Relaxed structures: amorphous SiO2/HfO2 with an oxide layer of 50% W and 50% Yb

Each slab has the added oxide between SiO2 below and HfO2 above. Learned potentials melted, quenched and relaxed it. DFT then relaxed only its middle, for up to 12 steps.

A slab (Hf24O114Si24W4Yb4), relaxed in r2SCAN:
170
Lattice="10.5 0 0 0 10.5 0 0 0 30" pbc="T T F"
O 4.976 3.59 5.323
O 7.311 4.863 5.374
O 5.118 6.359 5.383
O 6.064 8.851 5.435
O 5.819 0.955 5.524
O 8.697 2.614 5.629
O 8.28 0.032 5.655
O 0.345 1.408 5.701
O 3.318 1.573 5.801
Si 5.746 4.946 5.839
O 3.46 8.271 6.038
Si 4.845 2.131 6.075
O 9.864 5.05 6.132
Si 5.002 7.804 6.113
Si 6.719 10.214 6.06
Si 9.296 1.217 6.205
Si 8.514 4.124 6.186
Si 1.825 1.175 6.379
O 1.703 10.051 6.384
O 1.164 7.209 6.59
Si 2.095 8.552 6.865
Si 0.31 5.913 7.164
O 5.679 4.941 7.472
O 5.481 2.404 7.585
O 1.847 2.175 7.667
O 7.958 3.794 7.683
O 5.318 7.782 7.713
O 6.62 9.999 7.697
O 9.252 0.925 7.834
O 1.253 4.799 7.896
Si 6.4 3.652 8.156
O 9.771 6.56 8.189
O 2.117 8.838 8.463
Si 1.799 3.466 8.645
Si 5.643 9.071 8.646
O 8.858 8.914 8.863
O 4.357 10.012 8.964
Si 9.212 10.449 9.096
Si 9.029 7.375 9.334
O 0.249 10.474 9.542
O 3.026 3.861 9.649
O 7.597 6.621 9.566
O 0.75 2.678 9.658
Si 2.954 9.578 9.654
O 6.465 3.651 9.784
O 6.291 8.758 10.075
O 8.351 0.571 10.342
Si 0.971 1.204 10.305
O 2.438 0.486 10.362
Si 6.573 7.267 10.657
O 3.129 8.394 10.73
O 5.14 6.577 10.782
O 9.745 7.4 10.803
Si 6.902 3.434 11.347
Si 2.906 4.16 11.292
O 8.521 2.995 11.443
O 2.835 5.795 11.492
Si 3.778 7.124 11.503
Si 8.932 1.446 11.572
O 0.053 1.321 11.662
O 6.172 2.061 11.902
O 1.549 3.608 11.89
O 7.387 7.388 12.05
O 4.102 3.487 12.158
Si 8.986 7.186 12.239
O 6.742 4.589 12.429
Si 4.901 2.264 12.92
O 4.018 0.912 13.044
O 9.463 5.902 12.992
O 3.995 7.62 13
O 8.561 0.824 13.072
Yb 0.203 4.299 13.243
O 9.353 8.475 13.212
O 0.945 10.286 13.623
W 9.706 10.104 13.907
Hf 2.822 0.249 14.42
O 5.419 2.657 14.437
Yb 6.437 4.576 14.548
Yb 3.107 6.752 14.609
O 1.737 4.908 14.651
O 1.938 1.843 15.002
O 10.304 3.253 15.005
O 4.696 5.504 15.085
O 2.432 8.867 15.238
O 9.406 10.072 15.588
W 1.373 3.396 15.946
O 3.975 0.203 16.097
O 7.89 4.95 16.083
O 3.338 3.299 16.331
O 3.997 7.414 16.56
Hf 4.824 2.024 16.749
O 6.55 0.871 16.858
Yb 4.045 5.19 17.087
W 3.036 8.995 17.059
O 5.902 3.899 17.22
O 1.573 4.834 17.245
O 0.605 2.544 17.457
Si 7.42 4.61 17.576
O 1.785 7.824 17.702
O 1.943 10.341 17.744
O 9.096 1.065 18.344
W 7.357 0.669 18.475
O 4.1 1.929 18.534
O 7.14 5.972 18.537
O 8.559 3.851 18.566
O 4.333 9.045 18.587
O 7.227 9.271 18.668
Hf 0.411 4.165 18.868
O 9.881 6.016 18.892
O 4.551 6.165 18.9
Hf 0.655 0.76 19.101
O 10.301 9.256 19.131
O 6.687 2.21 19.151
Hf 6 7.594 19.168
Hf 0.727 7.429 19.377
O 1.718 5.472 19.748
O 1.488 2.642 19.774
O 2.213 0.322 20.299
Hf 3.421 2.193 20.36
Hf 8.477 5.773 20.4
O 7.573 0.47 20.479
Hf 3.447 5.945 20.52
O 7.477 7.58 20.539
O 2.324 7.822 20.526
Hf 8.778 9.312 20.491
Hf 3.579 9.445 20.512
Hf 8.185 2.679 20.557
O 9.84 4.049 20.798
O 4.155 4.058 20.835
O 10.037 0.623 20.879
O 7.236 4.281 20.942
O 4.86 7.681 20.908
O 4.664 0.611 20.979
O 9.947 7.533 21.002
O 3.524 2.362 22.582
O 8.775 2.357 22.582
O 3.526 5.854 22.577
O 8.774 5.859 22.577
O 3.524 9.371 22.575
O 8.772 9.37 22.573
O 0.799 2.36 22.781
O 6.05 2.356 22.771
O 0.796 5.857 22.774
O 6.048 5.852 22.778
O 0.797 9.361 22.771
O 6.046 9.356 22.774
Hf 4.931 0.607 23.063
Hf 10.181 0.61 23.066
Hf 4.931 4.103 23.068
Hf 10.183 4.106 23.069
Hf 4.937 7.605 23.064
Hf 10.184 7.609 23.061
Hf 2.268 2.358 24.168
Hf 7.514 2.354 24.164
Hf 2.269 5.857 24.16
Hf 7.519 5.853 24.163
Hf 2.268 9.361 24.158
Hf 7.519 9.358 24.16
O 3.557 0.61 24.537
O 8.806 0.606 24.538
O 3.559 4.108 24.541
O 8.807 4.109 24.537
O 3.561 7.61 24.53
O 8.811 7.611 24.53
O 1.115 0.607 24.592
O 6.364 0.607 24.589
O 1.118 4.111 24.595
O 6.367 4.102 24.593
O 1.122 7.609 24.583
O 6.372 7.604 24.589

A slab (Hf24O114Si24W4Yb4), relaxed in r2SCAN:
170
Lattice="10.5 0 0 0 10.5 0 0 0 31" pbc="T T F"
O 4.485 0.013 5.27
O 4.401 7.62 5.332
O 4.502 2.638 5.816
O 2.312 8.982 5.91
Si 3.951 9.093 5.869
O 3.802 5.15 6.012
Si 5.057 1.201 6.267
O 6.688 1.162 6.432
O 2.048 3.235 6.644
Si 4.222 6.594 6.613
Si 3.596 3.694 6.66
O 0.42 6.954 7.047
Si 1.615 8.083 7.119
O 8.996 0.065 7.319
O 10.227 4.294 7.269
O 4.698 9.013 7.332
O 5.656 6.439 7.356
O 8.428 6.353 7.545
O 2.917 7.122 7.528
Si 7.608 0.792 7.748
Si 0.862 3.185 7.744
O 4.47 0.941 7.784
Si 9.959 5.845 7.786
O 0.477 1.61 7.927
O 0.916 9.347 7.92
Si 10.395 0.1 8.181
O 4.059 3.789 8.208
Si 6.963 6.134 8.248
O 6.933 4.547 8.538
Si 5.059 10.08 8.48
O 8.03 2.126 8.619
O 6.671 10.283 8.647
O 1.39 3.783 9.171
Si 7.1 3.19 9.381
O 10.286 5.84 9.373
O 5.738 2.328 9.539
O 6.94 7.11 9.558
O 10.038 0.011 9.736
Si 4.33 3.135 9.697
O 4.29 9.528 9.764
Si 0.861 4.964 10.258
O 3.309 2.154 10.495
O 4.838 4.386 10.648
O 2.124 5.926 10.647
O 7.436 3.76 10.878
Si 6.971 7.391 11.142
Si 0.104 0.364 11.187
Si 4.454 8.908 11.235
O 1.692 0.495 11.31
O 6.092 8.752 11.489
Si 6.153 4.512 11.591
O 3.854 7.484 11.558
O 9.725 1.631 11.728
O 0.209 4.632 11.683
O 8.447 7.596 11.801
Si 3.158 1.202 11.898
O 6.421 6.077 11.875
Si 2.833 6.304 12.06
O 10.032 9.652 12.094
O 3.952 10.129 12.175
O 4.595 1.838 12.603
O 3.402 5.035 12.826
Si 9.059 8.677 12.867
O 6.051 3.868 13.058
Si 9.211 1.88 13.231
O 1.881 7.1 13.168
Yb 5.86 0.236 13.367
O 2.334 1.699 13.39
Yb 9.821 5.444 13.443
O 7.61 1.587 13.565
O 9.125 3.456 13.558
O 10.089 7.783 13.786
O 7.924 9.32 13.785
O 1.572 9.692 13.927
Yb 4.021 3.456 13.999
O 10.303 1.177 14.233
Si 1.195 8.143 14.185
O 5.593 8.64 14.311
Si 1.382 0.75 14.355
W 7.304 3.555 14.618
O 7.77 5.266 14.615
O 4.66 0.812 15.114
O 5.721 3.404 15.422
O 10.469 5.494 15.435
O 3.644 5.234 15.557
W 6.882 8.591 15.555
O 1.242 7.904 15.776
O 1.807 0.988 15.898
O 8.353 7.565 15.923
O 8.156 2.695 16.006
O 7.079 10.289 16.071
O 3.292 2.893 16.308
Hf 10.204 6.973 16.616
W 3.927 1.181 16.7
O 5.807 7.99 16.919
W 3.364 4.88 17.241
O 3.467 9.96 17.187
Hf 7.639 1.268 17.373
O 9.552 0.901 17.475
O 5.55 1.485 17.527
Yb 0.792 2.098 17.485
O 1.789 4.102 17.872
O 3.092 6.573 17.922
O 4.832 4.317 18.117
Hf 4.251 8.377 18.146
O 9.831 8.571 18.307
O 10.486 6.086 18.399
O 7.31 2.766 18.633
O 3.516 1.73 18.763
O 10.038 3.318 18.843
O 1.117 0.649 18.968
Hf 9.771 10.34 19.232
O 7.703 10.446 19.198
O 4.977 9.798 19.332
Hf 5.352 2.804 19.455
O 7.813 6.71 19.473
O 2.63 8.7 19.524
Hf 0.864 4.647 19.655
O 4.857 7.06 19.672
Hf 9.636 7.272 19.874
Hf 2.878 0.179 19.961
Hf 8.492 3.286 20.136
O 2.973 4.933 20.361
O 6.533 4.265 20.462
Hf 2.934 6.915 20.467
Hf 6.368 6.297 20.66
O 6.437 1.602 20.845
O 9.539 4.904 20.819
O 0.934 6.533 20.769
O 10.061 9.175 20.832
Hf 6.318 10.046 20.767
O 9.389 1.668 20.855
O 1.269 3.333 21.145
O 4.274 2.697 21.235
O 1.642 0.539 21.537
O 6.796 8.206 21.558
O 4.143 10.478 21.647
O 9.233 7.205 21.974
O 3.628 7.391 22.179
Hf 0.296 2.005 22.307
Hf 2.94 3.788 22.314
Hf 5.623 2.045 22.745
Hf 10.42 5.604 22.703
O 6.334 5.886 22.71
Hf 10.286 8.986 22.829
O 6.494 10.491 22.866
O 1.949 5.362 23.011
Hf 2.853 0.27 23.246
O 10.043 3.695 23.292
Hf 7.715 7.314 23.327
O 10.001 0.527 23.389
O 2.101 2.199 23.418
O 4.735 3.822 23.52
O 1.567 9.325 23.55
O 7.523 2.402 23.584
O 0.481 7.236 23.798
Hf 2.572 7.394 23.801
O 8.657 8.993 23.945
O 8.779 5.735 24.034
O 4.569 1.013 24.07
Hf 8.291 0.651 24.504
Hf 5.376 5.536 24.543
O 3.689 9.127 24.502
Hf 5.609 9.578 24.483
Hf 8.415 3.778 24.719
O 6.174 7.606 24.654
O 3.622 6.267 25.046
O 6.761 4.537 25.517
O 9.013 2.123 25.623
O 6.849 10.459 25.674

A slab (Hf24O114Si24W4Yb4), relaxed in r2SCAN:
170
Lattice="10.5 0 0 0 10.5 0 0 0 30" pbc="T T F"
O 0.985 2.749 5.234
O 1.237 5.369 5.36
O 4.037 5.784 5.432
O 2.121 0.061 5.608
O 10.129 0.573 5.609
O 2.299 7.861 5.586
O 9.185 4.072 5.816
Si 1.067 1.28 5.943
Si 0.334 4.105 5.931
O 6.572 4.59 5.92
Si 2.515 6.272 5.909
O 8.583 8.67 5.913
O 7.373 2.01 5.996
O 6.233 7.219 5.98
Si 5.492 5.781 6.246
Si 7.741 3.559 6.447
Si 1.964 9.177 6.483
Si 9.562 9.841 6.521
O 6.373 9.893 6.453
Si 7.108 8.425 6.612
Si 7.122 0.737 7.011
O 0.416 9.106 7.033
O 8.574 0.166 7.538
O 1.441 1.63 7.512
O 0.587 4.054 7.532
O 2.531 6.176 7.526
O 5.068 5.57 7.806
O 2.905 9.26 7.809
O 7.752 3.458 8.103
O 3.155 3.699 8.076
Si 1.657 3.068 8.248
O 7.347 8.009 8.172
O 6.284 1.317 8.267
Si 3.575 5.255 8.36
Si 6.964 2.511 9.146
Si 2.79 9.496 9.374
O 9.537 7.881 9.615
Si 7.928 8.127 9.68
O 1.226 9.361 9.714
O 1.22 2.918 9.79
O 3.311 0.437 9.945
O 3.421 5.466 9.944
O 5.766 3.172 10.006
O 3.663 8.329 10.095
O 8.155 2.068 10.151
O 7.748 9.622 10.368
Si 0.208 8.471 10.565
O 7.318 7.094 10.807
Si 1.121 2.956 11.405
Si 3.314 0.768 11.549
Si 3.275 5.213 11.54
Si 5.506 3.056 11.614
O 0.902 7.513 11.615
O 10.045 9.59 11.636
Si 8.444 2.332 11.722
Si 3.877 8.209 11.695
Si 8.448 9.894 11.828
O 1.97 1.632 11.932
O 4.656 1.655 11.911
O 10.007 2.894 11.852
O 1.922 4.326 11.864
O 4.574 4.321 12.031
O 5.424 8.253 12.078
O 3.363 6.722 12.209
O 3.233 9.71 12.226
O 7.047 3.087 12.252
Si 6.856 7.563 12.331
O 8.331 0.872 12.437
O 7.866 8.755 12.821
O 6.928 6.399 13.443
Yb 0.761 8.592 13.439
O 10.438 7.003 14.542
O 9.998 9.947 14.487
O 5.308 8.34 14.745
O 2.455 8.678 14.669
Si 7.03 6.037 15.042
O 2.082 2.354 15.231
O 9.232 2.233 15.328
O 8.155 4.881 15.287
W 3.937 8.802 15.676
W 9.29 0.472 15.799
O 5.678 5.65 15.768
O 7.837 7.294 15.875
O 2.718 4.896 16.101
W 9.668 6.977 16.149
O 4.252 10.477 16.251
O 7.616 10.482 16.301
W 2.25 3.276 16.672
Hf 8.911 3.695 16.701
O 10.145 5.45 16.885
O 10.352 0.427 17.149
O 3.822 7.651 17.087
O 10.441 8.208 17.151
Yb 5.908 0.882 17.268
O 3.891 2.693 17.339
O 7.259 2.74 17.336
O 0.443 3.126 17.335
Yb 4.462 5.525 17.393
O 8.925 4.186 18.826
O 2.534 4.46 18.782
O 5.777 9.677 18.796
O 5.455 4.302 19.017
O 5.547 6.927 19.033
O 8.855 6.953 19.036
O 1.889 9.574 19.033
O 1.891 7.025 19.148
O 5.529 1.749 19.194
O 2.002 1.915 19.248
O 8.921 9.432 19.161
O 8.98 1.753 19.26
Yb 3.679 8.313 19.271
Hf 0.172 2.888 19.408
Hf 7.255 3.035 19.436
Hf 0.264 8.351 19.367
Hf 3.804 3.02 19.529
Hf 7.257 8.298 19.476
Hf 9.032 5.664 20.537
Hf 2.002 0.357 20.609
O 0.318 4.507 20.563
Hf 2.08 5.656 20.558
Hf 5.518 0.331 20.68
Hf 8.989 0.305 20.675
Hf 5.503 5.656 20.654
O 7.296 4.532 20.791
O 3.803 9.797 20.768
O 0.247 9.732 20.884
O 3.788 4.465 20.961
O 0.159 7.013 21.037
O 3.774 6.976 21.043
O 7.196 9.677 20.966
O 0.241 1.724 21.099
O 3.786 1.741 21.117
O 7.225 1.746 21.086
O 7.235 7.022 21.078
O 1.993 0.584 22.741
O 5.502 0.588 22.739
O 9.004 0.587 22.735
O 1.991 5.836 22.743
O 5.501 5.841 22.739
O 8.998 5.84 22.746
O 1.996 3.108 22.941
O 5.499 3.112 22.931
O 8.997 3.115 22.933
O 2.006 8.361 22.938
O 5.505 8.364 22.93
O 9.008 8.362 22.938
Hf 0.245 1.994 23.224
Hf 3.749 1.996 23.227
Hf 7.25 1.996 23.22
Hf 0.255 7.245 23.232
Hf 3.755 7.247 23.225
Hf 7.255 7.247 23.226
Hf 1.997 4.579 24.327
Hf 5.5 4.581 24.321
Hf 8.997 4.58 24.326
Hf 2.006 9.83 24.327
Hf 5.508 9.829 24.322
Hf 9.008 9.832 24.322
O 0.249 0.619 24.696
O 3.752 0.621 24.695
O 7.259 0.621 24.69
O 7.247 3.43 24.749
O 0.249 5.869 24.703
O 3.748 5.871 24.693
O 7.246 5.873 24.698
O 0.243 3.428 24.753
O 3.751 3.432 24.752
O 0.26 8.677 24.759
O 3.761 8.68 24.753
O 7.255 8.68 24.751

A slab (Hf24O114Si24W4Yb4), relaxed in r2SCAN:
170
Lattice="10.5 0 0 0 10.5 0 0 0 30" pbc="T T F"
O 5.09 1.649 5.268
O 2.459 2.173 5.283
O 3.092 10.142 5.25
O 7.808 2.2 5.533
O 2.63 7.328 5.557
Si 3.602 1.123 5.753
O 10.441 2.784 5.848
O 6.095 4.151 5.794
O 2.141 4.635 5.941
O 9.418 0.23 6.011
Si 6.279 2.517 5.984
O 0.182 6.115 6.003
Si 3.26 8.761 6.101
Si 1.507 3.139 6.18
Si 9.194 1.832 6.309
Si 1.749 6.162 6.333
O 4.846 8.746 6.324
O 8.343 5.433 6.44
O 9.32 8.074 6.567
O 6.265 6.781 6.74
Si 6.777 5.261 6.785
Si 9.443 6.507 6.939
O 7.219 9.412 6.863
Si 8.832 9.543 6.964
Si 6.088 8.315 7.23
O 3.617 1.126 7.384
O 6.202 2.205 7.583
O 2.619 8.9 7.578
O 1.699 2.822 7.775
O 8.988 1.961 7.934
O 1.749 6.509 7.941
O 6.53 4.688 8.284
Si 3.077 2.262 8.411
O 4.138 3.494 8.511
O 9.324 9.931 8.462
O 9.465 6.393 8.571
Si 5.746 3.326 8.662
Si 2.61 7.685 8.653
O 5.972 8.357 8.863
O 3.969 6.852 8.966
Si 9.34 0.902 9.13
O 1.768 8.141 9.933
O 0.238 1.072 9.958
O 3.002 1.766 9.951
Si 4.975 7.699 9.96
O 6.141 2.84 10.135
O 8.157 0.973 10.232
Si 9.424 6.299 10.172
O 8.071 5.465 10.59
O 4.067 8.775 10.812
O 0.17 5.621 10.863
O 9.149 7.788 10.868
O 5.738 6.71 10.975
O 2.9 4.182 11.313
Si 2.465 8.624 11.327
Si 3.023 2.601 11.374
Si 0.708 0.797 11.507
Si 6.901 5.807 11.625
Si 5.982 2.856 11.726
O 1.629 9.973 11.711
Si 8.156 0.668 11.809
O 1.664 1.988 12.098
O 4.491 2.328 12.126
O 7.639 9.618 12.071
O 6.319 4.401 12.196
Yb 1.665 5.538 12.213
O 9.736 0.763 12.309
Si 8.489 8.223 12.261
O 7.066 1.779 12.43
O 2.377 7.47 12.417
O 7.588 6.864 12.794
O 9.592 8.612 13.408
O 0.812 4.477 13.948
O 8.881 2.897 14.194
O 7.968 10.48 14.714
Si 9.255 9.399 14.803
O 2.519 0.592 14.886
O 6.51 4.271 14.99
W 10.148 3.738 15.074
Yb 6.944 2.336 15.189
Yb 7.301 6.068 15.347
O 5.88 7.847 15.271
O 5.624 0.487 15.383
O 10.443 10.192 15.516
O 8.35 8.271 15.582
W 6.631 9.453 15.751
O 9.258 5.06 15.888
O 0.292 2.388 16.123
W 1.478 0.705 16.231
O 3.736 6.47 16.272
O 4.729 9.189 17.003
O 2.53 1.935 17.221
O 6.476 2.223 17.288
O 6.371 6.287 17.317
W 4.782 7.351 17.325
O 1.952 9.784 17.27
Yb 4.656 0.92 17.383
O 7.175 9.678 17.402
O 3.514 7.243 18.751
O 8.373 4.244 18.995
O 0.656 0.778 19.113
O 0.707 4.246 19.107
O 3.176 4.216 19.113
O 8.401 7.732 19.136
O 5.78 0.598 19.172
O 3.218 0.713 19.162
O 8.318 0.738 19.186
O 5.912 4.263 19.243
O 0.91 7.701 19.217
O 5.873 7.824 19.162
Hf 7.162 2.529 19.269
Hf 2.012 2.506 19.387
Hf 7.235 5.936 19.401
Hf 1.857 9.587 19.359
Hf 1.969 5.869 19.514
Hf 7.286 9.481 19.519
Hf 9.773 0.791 20.633
Hf 9.788 4.206 20.582
Hf 9.844 7.716 20.611
Hf 4.54 0.675 20.724
Hf 4.553 4.183 20.663
Hf 4.596 7.662 20.704
O 3.413 9.29 20.666
O 8.682 2.534 20.813
O 8.725 5.957 20.83
O 3.42 2.454 20.876
O 3.409 5.979 20.939
O 8.747 9.467 20.923
O 5.947 2.406 21.04
O 0.727 2.486 21.051
O 0.722 5.943 21.097
O 5.999 6.026 21.085
O 0.719 9.534 21.059
O 5.96 9.454 21.146
O 10.076 0.726 22.75
O 4.826 0.721 22.762
O 4.822 4.216 22.764
O 10.072 4.222 22.75
O 4.823 7.712 22.763
O 10.074 7.723 22.752
O 2.106 0.721 22.946
O 2.101 4.225 22.948
O 2.103 7.723 22.948
O 7.354 0.719 22.955
O 7.348 4.216 22.963
O 7.352 7.718 22.958
Hf 0.988 2.472 23.229
Hf 0.987 5.973 23.232
Hf 6.237 5.967 23.25
Hf 0.988 9.473 23.232
Hf 6.24 9.468 23.245
Hf 6.237 2.466 23.25
Hf 3.572 0.719 24.342
Hf 8.829 0.72 24.341
Hf 3.57 4.22 24.344
Hf 8.829 4.217 24.342
Hf 3.57 7.719 24.344
Hf 8.827 7.719 24.342
O 4.867 2.466 24.722
O 10.124 2.472 24.707
O 4.868 5.965 24.722
O 10.123 5.97 24.708
O 4.867 9.469 24.713
O 10.122 9.475 24.706
O 2.425 2.472 24.759
O 7.682 2.466 24.775
O 2.425 5.973 24.763
O 7.683 5.97 24.772
O 2.424 9.471 24.766
O 7.681 9.471 24.772

A slab (Hf24O114Si24W4Yb4), relaxed in r2SCAN:
170
Lattice="10.5 0 0 0 10.5 0 0 0 30" pbc="T T F"
O 4.387 8.602 5.243
O 2.157 7.042 5.383
O 7.006 9.18 5.408
O 1.742 9.541 5.461
O 4.971 0.527 5.653
O 9.665 8.575 5.67
Si 2.89 8.423 5.818
Si 5.517 9.542 5.96
O 5.868 2.868 6.098
O 2.182 4.626 6.122
O 10.315 5.756 6.063
O 10.125 0.453 6.191
O 7.888 6.806 6.167
Si 8.16 8.385 6.242
O 8.047 4.34 6.267
Si 0.329 9.527 6.28
O 3.144 2.26 6.406
Si 1.388 6 6.36
Si 4.702 1.822 6.564
O 0.4 2.81 6.581
Si 8.85 5.644 6.731
Si 1.938 3.24 6.885
Si 7.188 3.207 6.989
O 8.286 2.009 7.145
Si 9.874 1.693 7.162
O 3.113 8.473 7.435
O 5.635 9.435 7.573
O 8.072 8.752 7.836
O 0.643 9.047 7.818
O 1.496 6.551 7.892
O 4.987 1.571 8.157
O 8.966 5.626 8.355
Si 1.843 8.073 8.36
O 1.97 3.516 8.47
O 6.578 3.609 8.459
O 10.328 1.296 8.647
Si 6.776 9.222 8.7
Si 7.888 4.512 9.19
O 7.022 0.218 9.258
Si 5.716 1.192 9.557
O 6.404 8.03 9.724
O 8.906 3.389 9.758
O 2.03 7.985 9.941
Si 9.913 2.126 10.04
Si 2.004 3.72 10.103
O 7.071 5.419 10.258
O 1.583 5.289 10.416
O 4.784 0.184 10.487
O 6.163 2.36 10.56
O 0.77 2.76 10.648
Si 7.078 6.976 10.743
O 3.354 3.425 10.913
O 8.641 7.354 10.908
Si 1.876 6.75 10.996
O 9.147 1.239 11.209
O 3.354 6.729 11.739
O 6.978 10.075 11.888
O 0.641 7.209 11.954
Si 5.362 10.481 12.006
Si 8.493 0.078 12.148
Yb 5.087 3.164 12.056
O 6.169 7.003 12.092
Si 9.634 7.76 12.11
O 9.586 9.38 12.204
O 4.633 9.085 12.547
O 5.11 1.266 12.914
W 4.538 7.313 13.081
O 8.962 7.141 13.426
O 6.967 3.877 13.558
O 8.36 0.654 13.691
O 4.956 5.459 13.74
O 2.539 0.372 14.022
O 0.213 1.78 14.041
O 2.937 7.354 14.117
Yb 8.838 2.916 14.209
O 9.517 4.82 14.619
Si 6.253 4.918 14.579
Si 8.928 6.283 14.78
O 5.282 7.829 14.781
W 1.148 0.592 15.005
O 7.27 6.164 15.196
Si 8.456 0.241 15.31
O 9.978 10.039 15.53
O 7.448 9.591 15.811
O 8.384 1.734 15.918
O 5.802 4.12 15.91
O 9.588 7.248 15.898
Hf 3.325 7.928 15.934
O 1.827 9.323 16.025
O 4.638 9.509 16.45
O 1.41 1.583 16.5
Hf 6.389 8.07 16.505
O 1.85 6.939 16.942
Hf 0.301 8.357 16.948
O 4.741 6.964 17.19
O 9.457 4.886 17.339
O 5.877 1.275 17.429
Hf 5.976 3.314 17.678
W 4.804 10.468 18.029
O 3.255 0.906 18.05
O 7.832 7.521 18.073
Yb 1.13 5.303 18.2
O 7.079 4.923 18.45
O 6.068 9.006 18.429
Hf 1.28 1.162 18.506
O 0.358 9.748 18.501
W 8.771 5.931 18.597
O 10.331 7.071 18.565
O 4.343 3.559 18.671
O 1.008 3.141 18.753
O 3.545 8.956 18.943
O 7.037 2.705 19.313
Yb 4.31 6.982 19.267
O 2.704 5.602 19.593
O 9.889 4.925 19.826
O 5.08 0.479 20.022
O 7.769 10.364 20
O 10.273 1.224 20.068
Hf 7.251 8.445 20.077
O 2.054 0.496 20.314
O 7.788 6.333 20.358
Hf 3.668 4.075 20.493
Hf 0.013 3.151 20.558
Hf 6.931 4.5 20.607
O 5.181 5.448 20.57
Hf 0.163 9.703 20.599
Hf 6.864 1.379 20.702
Hf 3.49 9.773 20.738
O 5.376 8.299 20.983
O 9.079 8.52 21.075
O 1.798 8.573 21.142
O 5.423 2.988 21.227
O 8.525 2.975 21.23
O 1.921 3.212 21.204
O 0.079 4.393 22.783
O 3.58 4.394 22.785
O 7.082 4.39 22.784
O 0.088 9.644 22.779
O 3.587 9.639 22.78
O 7.081 9.642 22.782
O 0.081 1.868 22.977
O 3.583 1.865 22.97
O 7.078 1.865 22.975
O 0.077 7.116 22.978
O 3.581 7.114 22.981
O 7.085 7.112 22.972
Hf 1.831 2.983 23.263
Hf 5.33 2.985 23.265
Hf 8.829 2.983 23.265
Hf 1.83 8.23 23.263
Hf 5.334 8.231 23.264
Hf 8.83 8.232 23.263
Hf 0.082 0.395 24.363
Hf 3.583 0.395 24.362
Hf 7.08 0.397 24.366
Hf 0.076 5.645 24.369
Hf 3.578 5.644 24.37
Hf 7.081 5.646 24.367
O 1.828 4.349 24.739
O 5.328 4.353 24.74
O 8.829 4.353 24.739
O 1.835 9.599 24.734
O 5.334 9.602 24.736
O 8.835 9.605 24.731
O 1.835 1.541 24.787
O 5.328 1.546 24.793
O 8.829 1.545 24.792
O 1.825 6.791 24.793
O 5.333 6.794 24.791
O 8.827 6.797 24.798
